Relaxed structures: amorphous SiO2/HfO2 with an oxide layer of 75% Mo and 25% Ga

Each slab has the added oxide between SiO2 below and HfO2 above. Learned potentials melted, quenched and relaxed it. DFT then relaxed only its middle, for up to 12 steps.

A slab (Ga2Hf24Mo6O117Si24), relaxed in r2SCAN:
173
Lattice="10.5 0 0 0 10.5 0 0 0 31" pbc="T T F"
O 8.393 4.509 5.507
O 8.244 7.063 5.497
O 7.973 9.884 5.581
O 0.347 5.81 5.718
O 7.394 2.097 5.849
O 5.726 4.216 5.981
O 3.001 4.612 6.011
Si 9.213 5.822 6.033
O 9.852 1.128 6.185
Si 7.237 3.66 6.285
Si 8.273 8.459 6.338
Si 8.248 0.815 6.357
O 0.649 3.451 6.428
Si 1.443 4.853 6.521
O 4.195 2.248 6.618
Si 4.308 3.884 6.705
O 9.821 8.393 6.775
Si 0.405 1.994 7.065
O 1.873 1.411 7.316
O 1.326 9.439 7.585
Si 3.43 1.327 7.705
O 9.158 5.789 7.66
O 7.431 8.527 7.753
O 3.8 10.243 7.81
O 7.784 0.582 7.911
O 7.485 3.846 7.898
O 1.698 5.361 8.052
Si 0.031 8.687 8.177
O 4.382 4.26 8.309
O 3.086 7.684 8.372
Si 2.68 9.255 8.432
O 10.147 2.132 8.46
Si 8.338 4.94 8.756
Si 7.905 9.722 8.792
Si 1.965 6.646 8.991
O 0.535 7.417 9.048
O 9.495 9.501 9.121
O 3.798 1.893 9.177
Si 4.392 3.31 9.694
O 9.376 4.208 9.707
Si 10.37 2.977 9.832
O 7.328 5.641 9.783
O 2.365 9.782 9.921
O 1.348 3.598 9.999
O 7.309 9.839 10.296
O 2.258 6.136 10.469
O 5.635 2.762 10.615
O 3.602 4.034 10.921
Si 2.111 4.618 10.994
O 10.112 2.218 11.211
O 4.234 0.585 11.34
Si 7.599 5.799 11.364
Si 2.839 10.256 11.383
O 7.248 7.338 11.602
Si 5.357 1.668 11.816
Si 7.776 10.299 11.82
O 9.051 5.389 11.932
O 9.374 0.001 11.996
O 1.57 0.568 12.029
O 6.842 1.091 12.095
O 3.182 8.905 12.182
Si 0.044 1.081 12.282
O 1.344 4.749 12.441
O 6.554 4.948 12.364
O 0.061 7.358 12.542
Si 6.95 7.822 13.123
O 7.465 9.334 13.089
Mo 10.489 5.821 13.206
O 4.715 2.147 13.257
O 5.366 7.812 13.336
Si 4.028 8.672 13.545
O 10.475 1.701 13.806
Mo 7.193 4.808 14.105
O 7.71 6.726 14.078
O 4.38 10.146 14.132
O 7.464 3.007 14.237
O 9.262 4.628 14.325
Si 4.223 1.203 14.501
O 3.105 7.779 14.469
Ga 9.227 2.771 14.709
O 0.627 6.291 14.827
O 2.812 1.555 15.18
O 5.91 4.95 15.176
O 0.968 9.782 15.258
O 5.365 1.466 15.703
Hf 1.597 7.946 15.652
Hf 0.978 1.119 15.956
O 9.555 1.961 16.304
O 5.441 8.209 16.486
O 8.711 9.605 16.58
O 1.022 3.382 16.682
O 8.368 4.447 16.948
O 2.724 6.366 16.886
O 2.907 8.822 17.066
Mo 5.022 2.223 17.323
O 3.818 3.477 17.251
O 7.997 7.042 17.341
O 0.304 8.13 17.351
Mo 4.346 7.473 17.523
Hf 2.15 4.629 17.723
O 5.195 5.868 17.824
Mo 8.971 8.433 17.76
O 1.141 0.494 17.903
O 6.422 3.044 17.877
Hf 9.737 3.452 17.887
Hf 7.095 5.231 18.291
Ga 1.617 9.303 18.285
O 4.477 1.056 18.545
O 0.349 5.181 18.519
O 1.68 2.887 19.135
O 4.544 8.182 19.164
O 8.046 9.406 19.166
O 9.696 1.785 19.263
O 8.493 4.149 19.53
O 2.738 5.318 19.648
O 9.903 7.932 19.588
O 1.966 8.242 19.702
O 7.465 6.567 19.834
Mo 0.994 1.603 20.133
Hf 0.768 6.508 20.053
O 6.561 1.285 20.187
O 6.029 4.55 20.154
Hf 8.322 0.54 20.312
O 2.506 0.629 20.389
Hf 4.662 0.969 20.64
Hf 4.178 4.717 20.883
Hf 8.37 7.976 20.917
O 10.377 0.066 21.039
Hf 3.538 8.092 21.043
Hf 7.792 4.979 21.191
O 9.711 6.072 21.337
O 4.531 2.789 21.359
O 4.747 6.546 21.419
O 4.744 9.7 21.542
O 0.685 2.58 21.558
O 1.784 6.883 21.777
O 7.905 9.753 21.759
O 7.247 6.92 22.433
O 9.459 8.154 22.703
O 8.721 4.02 22.773
O 3.698 4.573 22.973
Hf 10.123 10.103 23.047
O 3.715 1.193 23.133
O 6.329 1.191 23.082
O 9.036 1.296 23.11
O 6.226 4.638 23.091
O 3.765 8.043 23.097
O 0.944 4.666 23.316
Hf 0.274 6.662 23.298
Hf 5.205 2.92 23.468
Hf 5.311 6.453 23.498
O 1.016 1.007 23.64
Hf 10.373 2.864 23.575
O 1.037 8.61 23.846
Hf 5.112 10.132 23.811
Hf 7.887 7.874 24.17
O 5.911 8.401 24.3
Hf 7.798 4.566 24.494
O 9.19 6.299 24.506
Hf 7.666 1.253 24.647
Hf 2.492 4.669 24.618
O 8.626 9.774 24.609
Hf 2.591 1.389 24.779
Hf 2.732 8.015 24.755
O 3.838 2.99 25.009
O 6.559 3.005 24.977
O 6.76 6.24 24.996
O 3.917 6.281 25.017
O 9.034 2.923 25.128
O 1.462 6.424 25.059
O 1.361 2.999 25.181
O 3.293 9.97 25.204
O 6.049 0.31 25.386

A slab (Ga2Hf24Mo6O117Si24), relaxed in r2SCAN:
173
Lattice="10.5 0 0 0 10.5 0 0 0 30" pbc="T T F"
O 4.413 2.258 5.099
O 3.94 5.146 5.149
O 2.058 3.404 5.287
O 4.41 7.723 5.403
O 5.436 10.142 5.49
O 2.868 0.084 5.559
Si 3.628 3.621 5.633
O 1.858 6.798 5.558
O 9.622 7.086 5.607
Si 4.308 0.776 5.847
O 0.536 1.276 5.796
O 7.02 7.79 5.764
Si 3.434 6.524 5.885
O 0.703 9.109 5.977
O 10.113 3.799 6.128
Si 5.616 8.594 6.054
Si 0.883 2.815 6.217
O 7.891 5.193 6.237
Si 0.564 7.515 6.235
Si 1.424 10.497 6.296
Si 8.194 6.815 6.358
O 8.135 2.381 6.949
Si 8.693 3.921 6.902
O 3.928 3.719 7.221
O 4.317 1.161 7.439
O 3.536 6.479 7.495
O 1.507 2.741 7.733
O 5.439 8.671 7.67
O 0.491 7.145 7.831
O 1.609 0.13 7.918
O 8.406 7.182 7.939
O 6.822 0.281 7.967
Si 7.302 1.797 8.233
Si 4.563 2.6 8.176
O 6.127 2.892 8.274
O 8.848 4.271 8.462
Si 1.221 1.483 8.72
Si 6.03 9.64 8.821
Si 9.74 7.282 8.877
O 10.148 1.577 8.975
Si 3.641 6.579 9.085
O 5.221 6.489 9.536
O 2.862 7.92 9.522
O 9.872 8.728 9.631
O 4.048 2.72 9.669
O 7.791 1.768 9.776
O 7.068 8.875 9.805
O 4.888 10.222 9.823
O 2.922 5.373 9.94
Si 8.814 4.706 10.01
O 9.687 6.098 10.018
O 1.926 1.447 10.189
Si 9.298 1.847 10.322
O 7.3 5.018 10.512
O 9.461 3.413 10.829
Si 3.205 2.159 10.906
Si 6.004 5.937 10.858
Ga 2.328 8.582 11.059
Si 9.872 9.421 11.13
O 9.637 0.553 11.238
Si 7.102 8.667 11.421
Si 3.274 4.959 11.467
Si 4.735 10.214 11.466
O 4.875 5.117 11.705
O 6.512 7.198 11.748
O 4.09 1.166 11.811
O 2.782 3.451 11.784
O 0.802 9.061 11.769
O 8.623 8.766 11.938
O 3.736 9.084 11.998
O 6.203 9.859 12.074
O 2.449 5.968 12.458
O 0.178 6.812 13.669
Si 1.749 6.373 13.856
O 8.962 4.634 14.234
O 5.999 4.203 14.43
O 10.073 9.871 14.411
O 2.65 7.55 14.513
O 5.451 0.382 14.63
O 1.366 5.187 14.943
Mo 9.971 5.671 15.074
O 7.635 9.126 15.374
O 10.084 2.3 15.641
O 8.989 7.046 15.681
Mo 9.561 9.011 15.742
Mo 5.929 9.708 15.743
O 4.622 8.462 15.905
Mo 5.966 3.626 15.998
O 4.386 2.747 16.244
O 0.756 8.17 16.208
Mo 2.642 8.141 16.338
O 7.499 2.656 16.402
O 9.883 4.729 16.876
Mo 9.306 2.943 16.972
O 6.095 5.013 17.075
O 9.569 10.119 17.098
O 2.721 9.686 17.194
O 6.096 0.057 17.259
O 2.819 6.779 17.365
Ga 3.558 2.515 17.851
O 10.042 2.043 18.279
O 2.061 1.811 18.601
O 4.154 3.984 18.804
O 8.164 4.005 18.851
O 4.582 1.388 19.011
O 1.06 4.245 19.02
O 8.01 6.514 19.049
O 7.872 9.264 19.027
O 0.909 6.742 19.145
O 4.531 9.309 19.104
O 7.825 1.28 19.156
Hf 6.337 5.341 19.219
O 4.595 6.452 19.196
O 0.918 9.739 19.211
Hf 2.823 10.438 19.302
Hf 9.501 10.481 19.267
Hf 9.8 5.337 19.399
Hf 2.691 5.453 19.387
Hf 6.22 10.478 19.431
Hf 1.093 2.72 20.431
Hf 8.055 2.707 20.522
O 6.224 3.82 20.546
Hf 4.47 2.712 20.632
Hf 4.524 7.916 20.609
Hf 7.948 7.896 20.587
Hf 0.924 8.102 20.62
O 9.804 3.85 20.791
O 2.745 9.042 20.813
O 9.628 9.092 20.808
O 9.846 1.316 20.875
O 2.746 3.88 20.866
O 6.242 9.054 20.928
O 2.742 1.278 20.998
O 6.312 6.502 21.017
O 2.733 6.57 21.039
O 9.703 6.555 21.045
O 6.146 1.313 21.06
O 0.992 2.449 22.689
O 4.493 2.447 22.686
O 7.993 2.447 22.686
O 0.992 7.7 22.696
O 4.491 7.698 22.691
O 7.997 7.697 22.694
O 0.994 5.174 22.889
O 4.493 5.173 22.887
O 7.996 5.172 22.886
O 0.994 10.422 22.886
O 4.495 10.421 22.883
O 7.998 10.42 22.886
Hf 2.745 1.036 23.171
Hf 6.247 1.035 23.171
Hf 9.746 1.036 23.173
Hf 2.744 6.288 23.179
Hf 6.245 6.286 23.177
Hf 9.745 6.288 23.18
Hf 0.993 3.7 24.274
Hf 4.494 3.698 24.272
Hf 7.995 3.698 24.273
Hf 0.994 8.953 24.279
Hf 4.495 8.951 24.275
Hf 7.997 8.95 24.277
O 2.746 2.405 24.642
O 6.244 2.406 24.64
O 9.742 2.404 24.645
O 6.242 7.658 24.646
O 2.743 4.846 24.702
O 6.244 4.846 24.7
O 9.744 4.845 24.702
O 2.75 7.657 24.651
O 9.742 7.655 24.654
O 2.744 10.099 24.699
O 6.246 10.098 24.698
O 9.747 10.097 24.702

A slab (Ga2Hf24Mo6O117Si24), relaxed in r2SCAN:
173
Lattice="10.5 0 0 0 10.5 0 0 0 30" pbc="T T F"
O 0.461 9.756 5.044
O 0.655 1.933 5.149
O 9.621 7.134 5.239
O 3.019 0.403 5.476
O 9.746 4.379 5.543
Si 1.363 0.512 5.653
Si 9.87 8.713 5.737
O 8.379 9.39 5.727
Si 10.28 2.947 6.134
Si 9.252 5.818 6.187
O 5.738 10.232 6.156
Si 4.124 10.233 6.534
O 7.651 5.815 6.592
O 3.642 8.702 6.595
O 8.962 2.128 6.672
O 4.944 6.432 6.67
Si 7.14 9.61 6.784
O 2.16 6.698 7.133
O 0.056 8.493 7.19
O 1.25 0.537 7.269
Si 3.674 7.267 7.305
O 0.745 3.134 7.449
Si 6.43 6.566 7.385
O 6.796 8.162 7.448
O 10.139 5.967 7.543
Si 0.728 7.141 7.785
O 7.773 0.113 7.898
O 4.055 0.388 8.027
Si 8.644 1.46 8.124
Si 0.999 1.764 8.306
O 10.05 1.342 8.944
O 6.143 5.999 8.906
O 3.961 7.389 8.9
O 7.752 2.444 9.09
Si 3.646 1.025 9.44
O 2.162 1.715 9.399
O 1.08 7.346 9.357
O 4.545 2.324 9.856
Si 4.927 6.516 9.865
O 3.718 10.215 10.379
O 4.342 5.096 10.457
Si 7.761 2.826 10.671
Si 4.81 3.574 10.866
O 5.242 7.706 10.91
O 8.964 3.863 10.996
Si 0.936 7.298 10.971
O 6.395 3.596 11.106
O 6.154 10.114 11.056
Si 4.783 9.277 11.2
O 0.087 5.943 11.271
O 10.464 8.521 11.369
O 7.922 1.502 11.58
O 0.951 3.6 11.782
O 2.357 7.309 11.806
Si 10.083 4.571 11.895
Si 7.185 0.185 12.162
O 3.919 3.205 12.22
O 8.266 9.543 12.441
O 4.055 9.169 12.624
Si 9.698 8.884 12.753
Mo 2.289 3.632 13.024
Si 3.231 7.862 13.151
O 6.243 0.557 13.417
O 9.691 4.69 13.472
O 0.143 9.986 13.484
O 2.273 5.194 13.629
O 9.63 7.582 13.706
O 4.32 6.958 13.928
O 2.117 8.38 14.19
O 1.54 2.734 14.321
Ga 8.736 6.209 14.473
O 6.99 5.958 14.662
Si 5.792 0.447 14.955
O 7.224 8.502 14.956
Mo 0.899 9.415 15.147
O 4.802 1.659 15.382
Hf 10.376 3.76 15.386
O 4.883 9.645 15.371
Hf 5.639 7.158 15.466
O 1.731 0.269 15.654
O 8.995 2.556 15.718
O 9.563 9.757 15.728
O 7.167 0.526 15.837
O 9.576 5.52 16.029
O 0.945 8.193 16.533
Mo 8.025 9.138 16.455
O 3.966 7.777 16.717
O 3.525 3.417 16.77
O 0.812 3.497 17.033
Si 4.689 9.381 17.047
O 8.714 7.618 17.099
Mo 4.676 2.276 17.202
O 6.278 3.031 17.185
O 5.763 5.732 17.17
O 6.19 8.579 17.206
Hf 8.016 1.854 17.307
Ga 2.401 8.1 17.626
O 5.342 0.353 17.689
O 3.212 9.818 17.759
O 8.274 10.33 17.91
O 8.522 4.222 18.069
Mo 8.975 5.894 18.076
O 9.815 1.78 18.416
Si 0.692 2.619 18.37
O 1.992 1.696 18.615
Mo 5.292 5.484 18.881
O 3.753 4.656 19.046
O 10.419 6.042 19.044
O 4.457 2.121 19.114
O 7.775 6.619 19.231
O 7.415 1.774 19.338
O 4.729 7.085 19.339
O 2.154 8.069 19.406
O 0.909 3.634 19.632
O 0.412 9.987 19.628
Hf 2.371 10.454 19.735
Hf 9.014 0.208 19.923
Hf 5.729 0.557 19.851
O 6.315 4.487 20.005
O 7.11 9.599 20.137
O 4.31 9.714 20.234
Hf 2.827 3.093 20.317
Hf 3.739 7.93 21.029
Hf 7.62 7.851 21.021
Hf 0.579 8.325 21.03
Hf 7.572 3.009 21.052
O 2.452 1.39 21.201
O 9.119 4.17 21.157
Hf 0.383 4.998 21.151
O 9.216 9.173 21.227
O 8.967 1.494 21.405
O 5.892 1.659 21.463
O 9.511 6.746 21.455
O 1.97 6.756 21.476
O 5.747 7.208 21.531
O 2.199 9.346 21.519
O 2.191 4.285 21.641
O 0.471 2.817 23.13
O 3.968 2.818 23.127
O 7.47 2.819 23.128
O 0.474 8.07 23.124
O 3.971 8.069 23.125
O 7.474 8.07 23.124
O 0.47 0.29 23.324
O 3.97 0.291 23.32
O 7.473 0.293 23.322
O 0.468 5.542 23.324
O 3.971 5.542 23.323
O 7.469 5.542 23.322
Hf 2.22 1.405 23.612
Hf 5.721 1.406 23.609
Hf 9.222 1.407 23.613
Hf 2.22 6.655 23.608
Hf 5.721 6.657 23.609
Hf 9.218 6.655 23.61
Hf 0.469 4.069 24.714
Hf 3.97 4.069 24.712
Hf 7.468 4.069 24.712
Hf 0.471 9.317 24.711
Hf 3.97 9.32 24.71
Hf 7.471 9.32 24.71
O 2.22 2.774 25.085
O 5.72 2.773 25.082
O 9.222 2.775 25.085
O 2.22 5.215 25.135
O 5.72 5.215 25.137
O 9.217 5.215 25.138
O 2.22 8.024 25.079
O 5.723 8.025 25.08
O 9.221 8.024 25.081
O 2.221 10.465 25.137
O 5.72 10.466 25.134
O 9.22 10.466 25.139

A slab (Ga2Hf24Mo6O117Si24), relaxed in r2SCAN:
173
Lattice="10.5 0 0 0 10.5 0 0 0 30" pbc="T T F"
O 3.448 8.718 5.011
O 6.03 9.548 5.141
O 0.634 7.739 5.165
O 8.596 8.468 5.499
O 4.009 0.845 5.607
Si 2.166 7.961 5.737
Si 4.506 9.771 5.722
O 7.993 0.663 5.772
O 9.42 3.087 5.891
Si 7.485 9.611 5.913
O 9.349 5.873 5.982
O 2.666 6.396 5.963
O 3.148 3.468 6.074
Si 9.773 7.464 6.055
O 10.472 0.589 6.157
Si 9.185 1.55 6.45
Si 3.411 1.947 6.67
Si 9.834 4.478 6.696
Si 2.521 4.906 6.671
O 0.948 4.583 6.845
O 1.863 9.152 6.851
Si 1.078 0.036 7.212
O 2.069 1.305 7.328
O 4.611 9.432 7.32
O 7.209 9.273 7.476
O 10.144 7.732 7.632
O 4.399 2.02 7.967
O 3.348 5.159 8.028
O 8.902 1.745 8.05
O 9.188 4.302 8.184
Si 5.838 8.989 8.274
O 0.243 10.16 8.552
O 5.655 7.423 8.663
Si 10.421 8.614 8.961
Si 9.038 2.973 9.099
Si 3.98 2.002 9.52
Si 3.406 4.952 9.633
O 1.125 7.863 9.743
O 5.933 9.825 9.653
O 3.243 3.38 9.912
O 10.375 2.818 10.019
O 9.194 8.623 10.01
O 2.999 0.814 10.069
O 7.778 3.068 10.12
Si 5.901 6.703 10.104
O 4.803 5.528 10.223
O 7.404 6.098 10.205
O 5.33 1.905 10.38
O 2.175 5.603 10.416
O 10.077 5.907 10.753
Si 1.043 6.64 10.82
Si 6.185 9.414 11.208
O 5.75 7.844 11.277
Si 8.555 5.961 11.351
Si 2.569 0.782 11.648
Si 0.023 2.534 11.608
Si 8.978 8.759 11.625
O 7.692 9.703 11.729
Si 7.781 3.068 11.761
O 1.116 1.417 11.875
Si 5.244 1.543 11.954
O 2.421 9.745 12.122
O 9.047 2.127 12.174
O 8.155 4.612 12.198
O 8.558 7.311 12.242
O 5.391 10.439 12.16
O 1.381 7.287 12.279
O 3.689 1.704 12.449
O 10.284 9.333 12.376
O 6.45 2.495 12.512
O 0.431 3.851 12.476
Si 1.279 8.821 12.814
Mo 10.471 4.258 14.251
O 10.013 5.875 14.357
O 1.494 8.983 14.422
O 0.089 0.702 14.739
O 4.853 6.372 14.877
O 9.255 3.229 15.117
O 1.501 4.106 15.067
Mo 0.588 9.979 15.778
O 9.882 8.662 15.906
Mo 4.662 5.904 16.48
Ga 9.27 2.168 16.703
O 3.076 5.108 16.738
O 7.123 9.256 16.702
O 7.461 1.437 16.763
O 0.704 2.507 16.785
O 7.884 6.373 16.797
O 5.786 4.563 16.935
O 2.133 10.334 16.892
Ga 8.518 8.021 16.979
O 9.94 0.429 17.251
Mo 1.647 3.901 17.261
O 3.255 2.368 17.438
O 0.461 5.115 17.372
O 4.761 7.33 17.56
O 5.021 0.438 17.683
Mo 6.757 0.126 17.761
O 8.991 3.51 17.996
Hf 7.526 4.888 17.969
Mo 3.067 0.79 18.265
O 9.116 8.582 18.596
O 1.492 1.122 19.083
O 1.609 3.583 19.124
O 7.799 0.527 19.237
Hf 10.043 0.17 19.32
O 6.631 3.039 19.336
O 6.254 8.983 19.319
O 8.827 5.766 19.393
O 3.792 5.568 19.546
O 6.274 5.734 19.466
O 0.911 9.09 19.531
O 3.487 9.939 19.55
Hf 5 7.424 19.665
Hf 10.116 4.144 19.768
O 0.793 5.926 19.799
O 3.812 2.056 19.885
Hf 4.842 3.872 20.02
Hf 10.079 7.554 20.039
O 9.649 2.045 20.158
Hf 7.645 2.267 20.89
O 3.449 7.604 20.948
O 9.277 9.789 20.922
Hf 2.121 2.407 20.996
Hf 2.209 9.248 21.04
Hf 7.383 9.289 21.04
Hf 2.362 5.771 21.054
Hf 7.525 5.757 21.137
O 8.674 4.07 21.236
O 8.605 7.429 21.357
O 0.883 4 21.514
O 3.402 3.994 21.461
O 6.111 7.478 21.474
O 1.376 0.566 21.558
O 6.555 0.59 21.554
O 6.134 4.041 21.583
O 1.004 7.602 21.612
O 2.174 2.295 23.207
O 7.424 2.285 23.208
O 2.176 5.783 23.202
O 7.426 5.787 23.205
O 2.176 9.286 23.206
O 7.427 9.281 23.207
O 4.899 2.284 23.401
O 10.147 2.289 23.398
O 4.901 5.784 23.398
O 10.15 5.787 23.395
O 4.9 9.284 23.398
O 10.152 9.29 23.401
Hf 0.764 0.54 23.691
Hf 6.015 0.534 23.692
Hf 0.767 4.038 23.688
Hf 6.016 4.036 23.691
Hf 0.767 7.536 23.686
Hf 6.019 7.534 23.691
Hf 3.43 2.286 24.79
Hf 8.681 2.287 24.791
Hf 3.431 5.784 24.787
Hf 8.684 5.785 24.788
Hf 3.432 9.283 24.789
Hf 8.682 9.284 24.79
O 2.138 0.542 25.16
O 4.578 0.533 25.214
O 7.387 0.535 25.161
O 9.828 0.537 25.216
O 2.139 4.042 25.164
O 4.581 4.035 25.215
O 7.39 4.039 25.161
O 9.831 4.037 25.214
O 2.14 7.535 25.158
O 4.58 7.534 25.215
O 7.391 7.536 25.165
O 9.832 7.535 25.211

A slab (Ga2Hf24Mo6O117Si24), relaxed in r2SCAN:
173
Lattice="10.5 0 0 0 10.5 0 0 0 30" pbc="T T F"
O 0.962 0.732 5.247
O 6.463 9.793 5.194
O 8.982 10.395 5.255
O 8.366 7.775 5.432
O 3.79 0.089 5.476
O 9.45 2.54 5.496
O 7.145 3.904 5.575
O 9.337 5.275 5.805
Si 7.912 9.303 5.773
Si 9.97 1.032 5.855
O 4.889 5.607 5.878
O 4.597 8.189 5.922
Si 5.062 9.721 6.032
Si 2.286 0.317 6.112
O 4.737 3.018 6.118
Si 8.681 3.822 6.143
Si 5.747 4.28 6.31
Si 9.066 6.73 6.487
Si 4.341 6.861 6.783
O 0.046 7.358 6.817
O 1.889 9.407 6.823
O 2.49 1.681 6.985
O 2.732 6.909 7.128
Si 3.699 2.698 7.308
Si 1.471 7.931 7.381
O 7.829 9.237 7.407
O 9.979 0.842 7.471
O 5.452 10.163 7.571
O 8.011 6.479 7.746
O 8.748 3.639 7.763
O 3.157 4.156 7.848
O 6.177 4.528 7.861
O 5.326 6.929 8.092
O 4.516 2.015 8.527
O 0.675 4.201 8.487
Si 6.609 5.971 8.467
Si 6.807 9.943 8.461
O 7.719 0.692 8.984
Si 9.362 0.843 8.981
Si 9.719 3.768 9.038
O 1.314 8.182 8.97
Si 2.133 4.095 9.134
O 9.694 2.278 9.692
O 2.295 2.613 9.77
O 6.446 9.007 9.779
O 10.062 10.103 9.76
Si 3.758 1.945 9.95
O 6.841 5.778 9.997
O 9.391 4.962 10.077
Si 0.477 8.834 10.189
O 3.479 0.409 10.263
O 2.33 5.086 10.417
O 9.992 7.636 10.686
O 4.582 2.825 11.014
O 4.095 8.571 11.046
Si 9.679 6.125 11.19
Si 5.71 8.611 11.194
O 1.574 9.339 11.31
Si 3.123 9.813 11.389
Si 6.876 5.84 11.588
O 6.017 7.173 11.896
Si 1.856 5.037 11.995
O 6.407 4.4 12.141
O 0.381 5.649 12.119
O 8.36 6.149 12.114
O 6.106 9.753 12.286
O 10.389 1.352 12.376
Si 5.323 3.207 12.401
O 1.686 3.478 12.55
O 3.659 0.04 12.778
O 5.856 1.768 12.942
O 2.758 5.939 12.95
Si 5.243 0.282 13.192
Mo 0.49 2.413 13.528
O 4.378 3.797 13.534
O 9.682 3.386 13.952
Ga 3.968 5.429 14.148
O 9.587 9.162 14.671
O 5.43 -0.001 14.783
O 4.562 7.086 14.763
O 0.488 1.034 15.015
O 2.562 9.188 15.146
O 1.647 3.408 15.382
O 6.773 4.264 15.444
Mo 9.798 10.399 15.77
O 4.064 4.56 15.926
Mo 3.671 8.189 15.936
O 8.213 0.747 15.978
Hf 6.348 0.028 16.495
O 7.245 8.81 16.474
Mo 5.624 4.196 16.651
O 2.714 7.125 16.841
Mo 0.847 3.735 16.872
O 5.432 2.369 17.099
O 0.403 5.432 17.095
O 10.023 2.588 17.166
O 4.696 9.303 17.198
O 5.617 6.054 17.295
Ga 7.121 7.247 17.285
O 10.362 9.636 17.351
O 8.347 6.047 17.766
O 1.643 3.349 18.474
O 6.337 0.474 18.707
O 6.436 4.107 18.758
Hf 9.97 6.187 18.835
O 1.01 0.561 19.041
O 3.983 4.183 19.033
O 6.297 7.758 18.977
O 0.855 7.879 18.952
O 8.971 8.136 19.003
O 9.076 0.57 19.074
O 3.822 0.697 19.077
Hf 5.096 2.362 19.178
O 3.794 7.616 19.206
Hf 10.274 2.282 19.315
O 9.444 4.159 19.263
Hf 5.07 5.941 19.323
Hf 4.94 9.402 19.302
Mo 10.373 9.477 19.343
O 1.27 5.736 20.143
Hf 2.457 4.113 20.427
Hf 7.747 4.189 20.387
Hf 7.597 0.633 20.465
Hf 2.433 0.718 20.525
Hf 2.297 7.523 20.479
Hf 7.637 7.723 20.526
O 6.514 2.377 20.595
O 6.508 5.889 20.708
O 1.21 2.462 20.767
O 9.011 6.097 20.821
O 1.123 9.405 20.764
O 6.447 9.458 20.802
O 3.765 2.414 20.927
O 8.966 2.354 20.933
O 9.087 9.478 20.949
O 3.68 5.863 20.988
O 3.651 9.449 20.952
O 2.587 0.677 22.608
O 7.84 0.683 22.594
O 2.588 4.167 22.615
O 7.84 4.179 22.595
O 2.59 7.665 22.608
O 7.842 7.677 22.592
O 5.111 0.679 22.792
O 10.365 0.679 22.804
O 5.113 4.177 22.798
O 10.366 4.177 22.807
O 5.114 7.675 22.788
O 10.368 7.68 22.799
Hf 3.993 2.427 23.094
Hf 9.249 2.429 23.086
Hf 3.995 5.925 23.093
Hf 9.251 5.929 23.082
Hf 3.997 9.425 23.085
Hf 9.252 9.429 23.083
Hf 1.333 0.675 24.195
Hf 6.581 0.68 24.177
Hf 1.331 4.174 24.199
Hf 6.584 4.179 24.179
Hf 1.333 7.674 24.193
Hf 6.584 7.678 24.174
O 7.872 5.933 24.546
O 7.871 9.43 24.544
O 0.181 2.426 24.623
O 2.624 2.419 24.572
O 5.432 2.429 24.613
O 7.871 2.433 24.551
O 0.18 5.929 24.619
O 2.623 5.924 24.567
O 5.433 5.932 24.613
O 0.181 9.427 24.621
O 2.624 9.42 24.556
O 5.433 9.429 24.607
